Relaxed crystal structures

IrSi3As3 (Cm), relaxed in HSE06:
{"group": "Cm", "cell": {"a": 6.844, "b": 7.483, "c": 5.693, "beta": 118.29}, "sites": [["Ir", "2a", 0, 0, 0], ["Si", "2a", 0.3874, 0, 0.1374], ["As", "2a", 0.572, 0, 0.8637], ["As", "4b", 0.0613, 0.2277, 0.3555], ["Si", "4b", 0.9312, 0.2131, 0.6687]]}

BeSiB2As4 (I-4), relaxed in HSE06:
{"group": "I-4", "cell": {"a": 5.069, "c": 9.991}, "sites": [["B", "2a", 0, 0, 0], ["B", "2c", 0, 0.5, 0.25], ["Si", "2b", 0, 0, 0.5], ["Be", "2d", 0, 0.5, 0.75], ["As", "8g", 0.2822, 0.2612, 0.631]]}

BeSiAs2 (Pmc21), relaxed in HSE06:
{"group": "Pmc2_1", "cell": {"a": 3.746, "b": 6.501, "c": 6.192}, "sites": [["Be", "2a", 0, 0.3295, 0], ["Si", "2b", 0.5, 0.8358, 0.0006], ["As", "2a", 0, 0.3463, 0.3655], ["As", "2b", 0.5, 0.8208, 0.3833]]}

SiAs (P63/mmc), relaxed in r2SCAN:
{"group": "P6_3/mmc", "cell": {"a": 3.67, "c": 16.428}, "sites": [["Si", "4f", "1/3", "2/3", 0.1783], ["As", "4f", "1/3", "2/3", 0.6126]]}

Be2GeSiAs4 (Pc), relaxed in HSE06:
{"group": "Pn", "cell": {"a": 6.241, "b": 6.539, "c": 7.558, "beta": 90.03}, "sites": [["Be", "2a", 0.002, 0.8372, 0.6245], ["Be", "2a", 0.5023, 0.6664, 0.3751], ["Si", "2a", 0.002, 0.8328, 0.1248], ["Ge", "2a", 0.503, 0.6672, 0.8738], ["As", "2a", 0.3821, 0.8399, 0.139], ["As", "2a", 0.8944, 0.661, 0.8654], ["As", "2a", 0.3644, 0.8319, 0.6099], ["As", "2a", 0.8646, 0.6797, 0.3835]]}

Be4Si4SbAs7 (P1), relaxed in HSE06:
{"group": "P1", "cell": {"a": 6.553, "b": 7.587, "c": 6.267, "alpha": 90.07, "beta": 90.03, "gamma": 89.97}, "sites": [["Be", "1a", 0.086, 0.6245, 0.002], ["Be", "1a", 0.9049, 0.3908, 0.5048], ["Be", "1a", 0.5853, 0.874, 0.0024], ["Be", "1a", 0.4366, 0.1243, 0.5054], ["Si", "1a", 0.0816, 0.126, 0.9793], ["Si", "1a", 0.9103, 0.8613, 0.5038], ["Si", "1a", 0.5815, 0.3755, 0.0014], ["Si", "1a", 0.4129, 0.6252, 0.5015], ["Sb", "1a", 0.0893, 0.1376, 0.3844], ["As", "1a", 0.9111, 0.8631, 0.8826], ["As", "1a", 0.5872, 0.371, 0.3825], ["As", "1a", 0.4122, 0.6334, 0.8832], ["As", "1a", 0.0778, 0.6144, 0.3645], ["As", "1a", 0.918, 0.3881, 0.8638], ["As", "1a", 0.5772, 0.8789, 0.3662], ["As", "1a", 0.427, 0.1164, 0.8648]]}

BeSiAs2 (P21), relaxed in HSE06:
{"group": "P2_1", "cell": {"a": 9.908, "b": 6.196, "c": 7.508, "beta": 100.89}, "sites": [["Be", "2a", 0.556, 0.0002, 0.8897], ["Be", "2a", 0.8909, -0.0001, 0.7251], ["Be", "2a", 0.2245, 0, 0.5558], ["Si", "2a", 0.5554, -0.0001, 0.3882], ["Si", "2a", 0.8878, -0.0002, 0.2197], ["Si", "2a", 0.2207, 0.0006, 0.0566], ["As", "2a", 0.5527, 0.3651, 0.8969], ["As", "2a", 0.5577, 0.3831, 0.3804], ["As", "2a", 0.8858, 0.365, 0.711], ["As", "2a", 0.8908, 0.3828, 0.2321], ["As", "2a", 0.2175, 0.3654, 0.5456], ["As", "2a", 0.2268, 0.3833, 0.0664]]}

Be7Si7B2As16 (P-4), relaxed in HSE06:
{"group": "P-4", "cell": {"a": 5.244, "c": 21.102}, "sites": [["B", "1a", 0, 0, 0], ["B", "1c", 0.5, 0.5, 0], ["Be", "2g", 0, 0.5, 0.1177], ["Si", "2g", 0, 0.5, 0.8814], ["Be", "2f", 0.5, 0.5, 0.2456], ["Si", "2e", 0, 0, 0.2451], ["Be", "2g", 0, 0.5, 0.6273], ["Si", "2g", 0, 0.5, 0.3726], ["Be", "1b", 0, 0, 0.5], ["Si", "1d", 0.5, 0.5, 0.5], ["As", "4h", 0.2409, 0.2605, 0.0542], ["As", "4h", 0.2503, 0.7293, 0.1817], ["As", "4h", 0.2692, 0.2496, 0.309], ["As", "4h", 0.25, 0.7691, 0.4363]]}

BeSiAs2 (P-4m2), relaxed in HSE06:
{"group": "P-4m2", "cell": {"a": 3.762, "c": 5.318}, "sites": [["Be", "1a", 0, 0, 0], ["Si", "1c", 0.5, 0.5, 0.5], ["As", "2g", 0, 0.5, 0.2293]]}

BeSiAs2 (Pca21), relaxed in HSE06:
{"group": "Pca2_1", "cell": {"a": 6.5, "b": 7.518, "c": 12.34}, "sites": [["Be", "4a", 0.4174, 0.8744, 0], ["Si", "4a", 0.4151, 0.3752, -0.0006], ["Si", "4a", 0.7492, 0.8753, 0.2507], ["Be", "4a", 0.7488, 0.3753, 0.2501], ["As", "4a", 0.4104, 0.8661, 0.1837], ["As", "4a", 0.4205, 0.3833, 0.1919], ["As", "4a", 0.7562, 0.8846, 0.4418], ["As", "4a", 0.7447, 0.366, 0.4319]]}
